Relaxed structures: Zn0.0625Cd0.9375Se/Zn0.5625Cd0.3125Mg0.125Se on CdS(001)

Each layer is strained to the substrate's lattice, and an alloy is one quasirandom cell.

Bulk Zn0.5625Cd0.3125Mg0.125Se, strained in its (001) plane (5 Cd, 2 Mg, 16 Se and 9 Zn atoms), relaxed in r2SCAN+rVV10:
32
Lattice="8.2915 0 0 0 8.2915 0 0 0 11.5614" pbc="T T T"
Zn 0.039 4.171 0.719
Mg 4.089 4.151 0.693
Zn 0.035 8.273 0.714
Zn 4.092 8.266 0.684
Se 6.208 0.064 1.959
Se 6.273 4.108 2.03
Se 2.069 8.281 2.127
Se 1.996 4.151 2.209
Zn 2.043 2.042 3.549
Mg 6.263 2.064 3.539
Zn 2.045 6.246 3.518
Cd 6.26 6.262 3.539
Se 4.091 2.076 4.904
Se 4.03 6.227 4.928
Se 0.068 1.948 5.03
Se 0.13 6.323 5.041
Cd 4.096 0.007 6.541
Cd 0.055 4.139 6.512
Cd 4.076 4.152 6.527
Zn 0.072 8.27 6.519
Se 6.343 8.18 7.928
Se 1.961 0.002 8.087
Se 6.216 4.251 8.053
Se 2.062 4.146 8.208
Zn 2.037 2.04 9.475
Cd 6.256 2.029 9.466
Zn 2.044 6.255 9.495
Zn 6.252 6.253 9.457
Se 4.146 6.286 10.797
Se 4.031 1.996 10.877
Se 0.003 6.225 10.886
Se 0.116 2.074 10.974

A superlattice of the two layers (28 Cd, 4 Mg, 48 Se and 16 Zn atoms), relaxed in r2SCAN:
96
Lattice="8.2915 0 0 0 8.2915 0 0 0 36.5568" pbc="T T T"
Zn 0.04 0.023 0.787
Cd 4.123 0.023 0.78
Cd 0.03 4.126 0.765
Cd 4.113 4.12 0.761
Se 6.333 0.009 2.236
Se 1.972 0.015 2.307
Se 6.213 4.141 2.343
Se 2.076 4.136 2.412
Cd 6.235 2.044 3.938
Cd 6.235 6.251 3.925
Cd 2.061 2.044 3.99
Cd 2.062 6.251 3.966
Se 4.163 2.067 5.576
Se 8.277 2.073 5.599
Se 4.16 6.228 5.563
Se 8.281 6.222 5.585
Cd 4.15 4.151 7.211
Cd 8.287 4.151 7.216
Cd 4.15 8.29 7.208
Cd 8.288 8.289 7.212
Se 2.072 0.001 8.825
Se 6.22 0.001 8.831
Se 2.066 4.148 8.846
Se 6.226 4.148 8.852
Cd 2.042 2.062 10.468
Cd 6.248 2.062 10.469
Cd 2.042 6.233 10.469
Cd 6.248 6.233 10.469
Se 4.146 2.081 12.046
Se 4.147 6.216 12.044
Se 8.289 1.971 12.15
Se 8.288 6.325 12.148
Zn 8.282 0.001 13.633
Cd 4.152 0.002 13.66
Cd 8.282 4.15 13.651
Cd 4.154 4.15 13.667
Se 6.339 0.001 15.148
Se 1.95 8.289 15.118
Se 2.07 4.155 15.262
Se 6.221 4.15 15.294
Cd 2.039 2.028 16.805
Cd 2.037 6.27 16.822
Cd 6.258 2.028 16.855
Cd 6.255 6.27 16.859
Se 4.124 2.002 18.413
Se 4.128 6.288 18.435
Se 0.029 2.076 18.502
Se 0.02 6.223 18.525
Zn 4.111 0.004 19.837
Mg 4.104 4.135 19.839
Zn 0.032 0.011 19.853
Zn 0.03 4.143 19.871
Se 6.217 0.061 21.13
Se 6.274 4.085 21.206
Se 2.072 0.011 21.266
Se 2.001 4.135 21.35
Zn 2.042 2.043 22.716
Mg 6.262 2.045 22.724
Zn 2.043 6.248 22.666
Cd 6.264 6.249 22.703
Se 4.089 2.07 24.081
Se 4.025 6.221 24.089
Se 0.07 1.944 24.21
Se 0.136 6.324 24.212
Cd 0.053 4.139 25.695
Cd 4.074 4.15 25.704
Zn 0.076 8.268 25.714
Cd 4.095 8.287 25.719
Se 6.339 8.181 27.123
Se 6.212 4.25 27.241
Se 1.967 0.004 27.284
Se 2.062 4.138 27.397
Zn 2.041 2.04 28.691
Cd 6.247 2.031 28.671
Zn 2.045 6.249 28.686
Zn 6.249 6.251 28.657
Se 4.142 6.287 30.003
Se 4.028 2.01 30.105
Se 0.004 6.219 30.086
Se 0.113 2.073 30.183
Zn 0.037 4.171 31.497
Mg 4.083 4.172 31.484
Zn 0.036 8.266 31.484
Zn 4.085 8.265 31.465
Se 6.208 0.048 32.733
Se 6.271 4.101 32.813
Se 2.062 8.266 32.917
Se 1.991 4.166 33.002
Zn 2.037 2.041 34.322
Mg 6.26 2.045 34.312
Cd 6.263 6.254 34.329
Zn 2.036 6.248 34.354
Se 4.092 2.067 35.667
Se 4.044 6.221 35.746
Se 0.059 1.954 35.804
Se 0.106 6.336 35.877
